Relaxed point defects in Mg2Al9Zr2Sc3Nb4 (R3m)

Each is one defect in a periodic cell, named by the atoms that it adds and removes. Nearby atoms may have rearranged, and its site needn't be the most stable one. Unless it was free, the lattice is the bulk crystal's, which may come from another functional.

One Sc vacancy (Al36Mg8Nb16Sc11Zr8, net moment 3.2 μB), relaxed in r2SCAN:
79
Lattice="10.6374 0 0 -5.3187 9.2122 0 21.2747 -12.283 14.8094" pbc="T T T"
Zr 0 3.07 0.581
Zr 5.319 3.071 0.585
Zr -2.66 7.677 0.581
Zr 2.66 7.677 0.581
Al 5.319 -1.568 2.223
Al 10.637 -1.569 2.224
Al 3.962 0.783 2.229
Al 6.675 0.783 2.229
Al 9.278 0.785 2.224
Al 11.996 0.785 2.224
Al 2.659 3.04 2.229
Al 7.978 3.04 2.229
Al 1.302 5.39 2.223
Al 4.016 5.389 2.229
Al 6.621 5.389 2.229
Al 9.336 5.39 2.223
Nb 7.979 -1.535 3.56
Nb 13.296 -1.535 3.56
Nb 5.319 3.071 3.561
Nb 10.637 3.07 3.56
Sc 10.637 -3.068 4.813
Sc 15.956 -3.071 4.793
Mg 5.319 0.001 4.797
Mg 10.637 0 4.8
Sc 7.98 1.534 4.813
Sc 13.295 1.534 4.813
Mg 2.66 4.606 4.797
Mg 7.977 4.606 4.797
Nb 7.975 -1.537 6.027
Nb 13.3 -1.537 6.027
Nb 5.319 3.071 6.029
Nb 10.637 3.075 6.027
Al 13.296 -6.147 7.411
Al 18.616 -6.147 7.411
Al 9.313 -3.836 7.411
Al 11.962 -3.836 7.411
Al 14.634 -3.834 7.354
Al 17.278 -3.834 7.354
Al 10.637 -1.55 7.404
Al 15.956 -1.545 7.354
Al 6.653 0.771 7.411
Al 9.295 0.775 7.404
Al 11.979 0.775 7.404
Al 14.622 0.771 7.411
Nb 15.956 -6.216 8.78
Nb 21.275 -6.141 8.789
Nb 13.232 -1.498 8.78
Nb 18.68 -1.498 8.78
Sc 18.633 -7.666 10.019
Sc 23.916 -7.666 10.019
Sc 13.433 -4.527 9.963
Sc 18.479 -4.527 9.963
Sc 21.275 -3.091 10.019
Sc 15.956 -0.157 9.963
Sc 10.637 0 9.974
Nb 15.956 -6.213 11.205
Nb 21.275 -6.141 11.219
Nb 13.234 -1.499 11.205
Nb 18.678 -1.499 11.205
Al 17.265 -8.456 12.562
Al 19.974 -8.468 12.558
Al 22.575 -8.468 12.558
Al 25.284 -8.456 12.562
Al 18.61 -6.105 12.558
Al 23.939 -6.105 12.558
Al 19.91 -3.852 12.558
Al 22.639 -3.852 12.558
Al 14.613 -3.846 12.572
Al 17.299 -3.846 12.572
Al 15.956 -1.52 12.572
Al 21.275 -1.512 12.562
Zr 23.927 -10.752 14.186
Zr 29.26 -10.752 14.186
Zr 21.275 -6.141 14.193
Zr 26.593 -6.133 14.186
Mg 18.616 -7.676 14.803
Mg 23.933 -7.676 14.803
Mg 15.956 -3.071 14.806
Mg 21.275 -3.071 14.803

One Mg vacancy (Al36Mg7Nb16Sc12Zr8, net moment 4.1 μB), relaxed in r2SCAN:
79
Lattice="10.6374 0 0 -5.3187 9.2122 0 21.2747 -12.283 14.8094" pbc="T T T"
Mg 5.319 0.001 0.003
Mg 2.66 4.606 0.003
Mg 7.978 4.606 0.003
Zr 0 3.075 0.592
Zr 5.319 3.071 0.593
Zr -2.656 7.675 0.592
Zr 2.656 7.675 0.592
Al 10.637 -1.538 2.08
Al 9.305 0.769 2.08
Al 11.97 0.769 2.08
Al 5.319 -1.568 2.226
Al 3.95 0.781 2.226
Al 6.688 0.781 2.226
Al 2.651 3.03 2.226
Al 7.986 3.03 2.226
Al 1.301 5.39 2.226
Al 4.02 5.401 2.226
Al 6.617 5.401 2.226
Al 9.336 5.39 2.226
Nb 7.984 -1.532 3.542
Nb 13.291 -1.532 3.542
Nb 10.637 3.064 3.542
Nb 5.319 3.071 3.555
Mg 10.637 0 4.735
Sc 10.637 -3.057 4.785
Sc 15.956 -3.071 4.802
Mg 5.319 0.002 4.792
Sc 7.99 1.529 4.785
Sc 13.285 1.529 4.785
Mg 2.661 4.605 4.792
Mg 7.977 4.605 4.792
Nb 7.982 -1.533 5.998
Nb 13.293 -1.533 5.998
Nb 5.319 3.071 6.006
Nb 10.637 3.066 5.998
Al 9.315 -3.831 7.384
Al 11.96 -3.831 7.384
Al 14.635 -3.833 7.392
Al 17.277 -3.833 7.392
Al 10.637 -1.544 7.376
Al 15.956 -1.546 7.392
Al 6.658 0.77 7.384
Al 9.301 0.772 7.376
Al 11.974 0.772 7.376
Al 14.617 0.77 7.384
Al 7.981 3.061 7.384
Al 13.294 3.061 7.384
Nb 15.956 -6.138 8.778
Nb 21.275 -6.141 8.764
Nb 13.3 -1.537 8.778
Nb 18.612 -1.537 8.778
Sc 18.615 -7.677 10.018
Sc 23.934 -7.677 10.018
Sc 13.308 -4.599 9.979
Sc 18.604 -4.599 9.979
Sc 21.275 -3.071 10.018
Sc 10.637 0 9.964
Sc 15.956 -0.014 9.979
Sc 15.956 -3.071 10.058
Nb 15.956 -6.136 11.237
Nb 21.275 -6.141 11.219
Nb 13.302 -1.538 11.237
Nb 18.61 -1.538 11.237
Al 17.262 -8.458 12.58
Al 19.972 -8.467 12.579
Al 22.577 -8.467 12.579
Al 25.287 -8.458 12.58
Al 18.609 -6.106 12.579
Al 23.94 -6.106 12.579
Al 19.911 -3.851 12.579
Al 22.638 -3.851 12.579
Al 21.275 -1.508 12.58
Al 14.629 -3.837 12.721
Al 17.283 -3.837 12.721
Al 15.956 -1.539 12.721
Zr 23.935 -10.747 14.209
Zr 29.252 -10.747 14.209
Zr 21.275 -6.141 14.209
Zr 26.593 -6.143 14.209

One Zr vacancy (Al36Mg8Nb16Sc12Zr7, net moment 1.3 μB), relaxed in r2SCAN:
79
Lattice="10.6374 0 0 -5.3187 9.2122 0 21.2747 -12.283 14.8094" pbc="T T T"
Mg 0 0 -0.001
Zr 0 3.113 0.573
Zr 5.319 3.071 0.598
Zr -2.622 7.655 0.573
Zr 2.622 7.655 0.573
Al 10.637 -1.569 2.217
Al 3.957 0.781 2.201
Al 6.681 0.781 2.201
Al 9.279 0.785 2.217
Al 11.996 0.785 2.217
Al 2.655 3.036 2.201
Al 7.983 3.036 2.201
Al 4.017 5.395 2.201
Al 6.621 5.395 2.201
Al 5.319 -1.552 2.33
Al 1.315 5.382 2.33
Al 9.322 5.382 2.33
Nb 5.319 3.071 3.524
Nb 7.978 -1.536 3.552
Nb 13.297 -1.536 3.552
Nb 10.637 3.071 3.552
Sc 10.637 -3.075 4.791
Sc 15.956 -3.071 4.839
Mg 5.319 0.014 4.81
Mg 10.637 0 4.793
Sc 7.975 1.537 4.791
Sc 13.3 1.537 4.791
Mg 2.671 4.599 4.81
Mg 7.966 4.599 4.81
Nb 7.98 -1.534 6.02
Nb 13.294 -1.534 6.02
Nb 5.319 3.071 6.011
Nb 10.637 3.068 6.02
Al 9.321 -3.843 7.388
Al 11.954 -3.843 7.388
Al 14.632 -3.835 7.392
Al 17.28 -3.835 7.392
Al 10.637 -1.547 7.379
Al 15.956 -1.542 7.392
Al 6.651 0.781 7.388
Al 9.298 0.773 7.379
Al 11.977 0.773 7.379
Al 14.623 0.781 7.388
Al 7.968 3.062 7.388
Al 13.307 3.062 7.388
Nb 15.956 -6.144 8.752
Nb 21.275 -6.141 8.834
Nb 13.294 -1.534 8.752
Nb 18.618 -1.534 8.752
Sc 18.62 -7.674 10.015
Sc 23.929 -7.674 10.015
Sc 13.293 -4.608 9.961
Sc 18.619 -4.608 9.961
Sc 15.956 -3.071 10.01
Sc 21.275 -3.076 10.015
Sc 10.637 0 9.963
Sc 15.956 0.005 9.961
Nb 15.956 -6.143 11.202
Nb 13.295 -1.534 11.202
Nb 18.617 -1.534 11.202
Nb 21.275 -6.141 11.334
Al 19.95 -8.49 12.538
Al 22.599 -8.49 12.538
Al 18.579 -6.114 12.538
Al 23.971 -6.114 12.538
Al 19.903 -3.82 12.538
Al 22.646 -3.82 12.538
Al 17.259 -8.46 12.578
Al 25.291 -8.46 12.578
Al 14.605 -3.851 12.574
Al 17.307 -3.851 12.574
Al 15.956 -1.51 12.574
Al 21.275 -1.504 12.578
Zr 23.934 -10.747 14.208
Zr 29.252 -10.747 14.208
Zr 26.593 -6.142 14.208
Mg 18.654 -7.654 14.794
Mg 23.895 -7.654 14.794
Mg 21.275 -3.116 14.794

One Nb vacancy (Al36Mg8Nb15Sc12Zr8, net moment 3.2 μB), relaxed in r2SCAN:
79
Lattice="10.6374 0 0 -5.3187 9.2122 0 21.2747 -12.283 14.8094" pbc="T T T"
Mg 10.635 -0.011 0.022
Mg 2.656 4.595 0.005
Mg 7.98 4.595 0.011
Mg 0 9.2 0.008
Zr 5.319 3.064 0.537
Zr -0.003 3.057 0.612
Zr -2.661 7.663 0.611
Zr 2.661 7.664 0.608
Al 5.324 -1.584 2.234
Al 3.973 0.783 2.244
Al 6.67 0.778 2.237
Al 2.678 3.029 2.244
Al 1.306 5.379 2.24
Al 4.024 5.361 2.239
Al 6.618 5.361 2.247
Al 9.341 5.377 2.241
Al 10.637 -1.584 2.251
Al 9.275 0.769 2.264
Al 11.999 0.774 2.253
Al 7.963 3.028 2.255
Nb 5.326 3.05 3.407
Nb 7.988 -1.55 3.593
Nb 13.297 -1.544 3.573
Nb 10.633 3.051 3.581
Sc 10.643 -3.093 4.821
Sc 15.965 -3.08 4.815
Mg 5.301 -0.038 4.768
Mg 10.635 -0.005 4.821
Sc 7.94 1.519 4.845
Sc 13.325 1.532 4.829
Mg 2.666 4.592 4.798
Mg 7.982 4.586 4.802
Nb 8.043 -1.65 6.047
Nb 13.326 -1.529 6.031
Nb 10.612 3.043 6.035
Al 5.329 3.099 6.002
Al 17.264 -3.868 7.382
Al 14.626 -3.846 7.39
Al 10.663 -1.552 7.385
Al 16.032 -1.494 7.373
Al 9.208 0.729 7.392
Al 11.978 0.767 7.391
Al 13.227 -6.193 7.468
Al 18.575 -6.161 7.475
Al 11.985 -3.812 7.476
Al 19.95 -3.84 7.46
Al 14.685 0.81 7.453
Nb 15.925 -6.15 8.798
Nb 21.226 -6.065 8.758
Nb 18.643 -1.6 8.77
Nb 13.318 -1.513 8.79
Sc 18.634 -7.688 10.03
Sc 23.922 -7.691 10.021
Sc 13.291 -4.632 9.975
Sc 18.626 -4.615 9.977
Sc 15.958 -3.067 10.009
Sc 21.266 -3.085 10.029
Sc 10.631 -0.003 9.954
Sc 15.952 -0.009 9.994
Nb 15.943 -6.154 11.239
Nb 21.268 -6.137 11.239
Nb 13.306 -1.534 11.24
Nb 18.615 -1.548 11.219
Al 17.262 -8.469 12.572
Al 19.973 -8.464 12.587
Al 22.577 -8.463 12.578
Al 25.282 -8.47 12.567
Al 18.619 -6.122 12.584
Al 23.927 -6.124 12.582
Al 14.601 -3.86 12.585
Al 17.308 -3.858 12.585
Al 19.921 -3.862 12.588
Al 22.626 -3.863 12.582
Al 15.958 -1.516 12.59
Al 21.272 -1.518 12.572
Zr 23.924 -10.764 14.206
Zr 29.26 -10.764 14.208
Zr 21.273 -6.15 14.223
Zr 26.593 -6.141 14.2

One Al vacancy (Al35Mg8Nb16Sc12Zr8, net moment 4.6 μB), relaxed in r2SCAN:
79
Lattice="10.6374 0 0 -5.3187 9.2122 0 21.2747 -12.283 14.8094" pbc="T T T"
Mg 10.634 0.002 0.01
Mg -2.652 4.602 0.005
Mg 2.656 4.608 0.01
Mg 5.198 0.069 0.122
Zr 0.014 3.063 0.597
Zr 5.345 3.13 0.595
Zr -2.697 7.624 0.595
Zr 2.637 7.69 0.617
Al 10.63 -1.571 2.231
Al 12.147 0.716 2.191
Al 9.297 0.779 2.239
Al 2.793 2.941 2.191
Al 8.016 3.032 2.234
Al 1.315 5.378 2.239
Al 4.016 5.398 2.231
Al 6.629 5.385 2.241
Al 9.36 5.36 2.234
Al 5.273 -1.56 2.27
Al 6.646 0.819 2.27
Nb 10.692 3.039 3.547
Nb 13.271 -1.618 3.559
Nb 7.969 -1.53 3.56
Nb 5.377 3.134 3.559
Sc 10.649 -3.078 4.803
Sc 15.962 -3.076 4.797
Mg 5.333 -0.008 4.791
Mg 10.656 0.001 4.778
Sc 7.986 1.533 4.797
Sc 13.327 1.518 4.768
Mg 2.668 4.589 4.778
Mg 7.984 4.603 4.794
Nb 7.982 -1.537 6.009
Nb 13.299 -1.544 5.985
Nb 5.327 3.073 5.985
Nb 10.656 3.06 5.993
Al 9.319 -3.835 7.383
Al 11.96 -3.834 7.387
Al 14.635 -3.834 7.382
Al 17.281 -3.836 7.376
Al 10.64 -1.547 7.383
Al 15.957 -1.545 7.376
Al 6.657 0.772 7.376
Al 9.303 0.771 7.376
Al 11.982 0.767 7.368
Al 14.622 0.77 7.392
Al 7.979 3.061 7.382
Al 13.305 3.058 7.368
Nb 15.955 -6.141 8.752
Nb 21.274 -6.14 8.758
Nb 13.295 -1.536 8.758
Nb 18.614 -1.535 8.767
Sc 18.613 -7.675 10.01
Sc 23.928 -7.67 10.009
Sc 13.286 -4.6 9.974
Sc 18.615 -4.606 9.959
Sc 15.947 -3.069 10.009
Sc 21.272 -3.069 10.025
Sc 10.637 0 9.959
Sc 15.95 0.003 9.961
Nb 15.946 -6.136 11.214
Nb 21.265 -6.135 11.228
Nb 13.286 -1.53 11.228
Nb 18.603 -1.528 11.221
Al 17.257 -8.454 12.574
Al 19.96 -8.453 12.571
Al 22.57 -8.445 12.574
Al 25.281 -8.441 12.567
Al 18.609 -6.112 12.574
Al 23.916 -6.101 12.58
Al 17.292 -3.855 12.567
Al 14.582 -3.843 12.58
Al 19.911 -3.846 12.605
Al 22.601 -3.837 12.638
Al 15.939 -1.505 12.574
Al 21.264 -1.502 12.605
Zr 23.889 -10.722 14.168
Zr 29.227 -10.744 14.24
Zr 21.258 -6.121 14.24
Zr 26.589 -6.139 14.208
